Relaxed crystal structures

K2SiH6 (P-3m1), relaxed in r2SCAN:
{"group": "P-3m1", "cell": {"a": 5.335, "c": 4.47}, "sites": [["K", "2d", "1/3", "2/3", 0.2705], ["Si", "1a", 0, 0, 0], ["H", "6i", 0.143, 0.857, 0.7959]]}

Rb2TiH6 (Fm-3m), relaxed in r2SCAN:
{"group": "Fm-3m", "cell": {"a": 8.805}, "sites": [["Rb", "8c", 0.25, 0.25, 0.25], ["Ti", "4a", 0, 0, 0], ["H", "24e", 0.2065, 0, 0]]}

Rb2TiH6 (P-6m2), relaxed in r2SCAN:
{"group": "P-6m2", "cell": {"a": 5.773, "c": 6.223}, "sites": [["Ti", "1a", 0, 0, 0], ["Rb", "1d", "1/3", "2/3", 0.5], ["Rb", "1e", "2/3", "1/3", 0], ["H", "6n", 0.1408, 0.8592, 0.1757]]}

K2PdH6 (Fm-3m), relaxed in r2SCAN:
{"group": "Fm-3m", "cell": {"a": 8.133}, "sites": [["K", "8c", 0.25, 0.25, 0.25], ["Pd", "4a", 0, 0, 0], ["H", "24e", 0.2002, 0, 0]]}
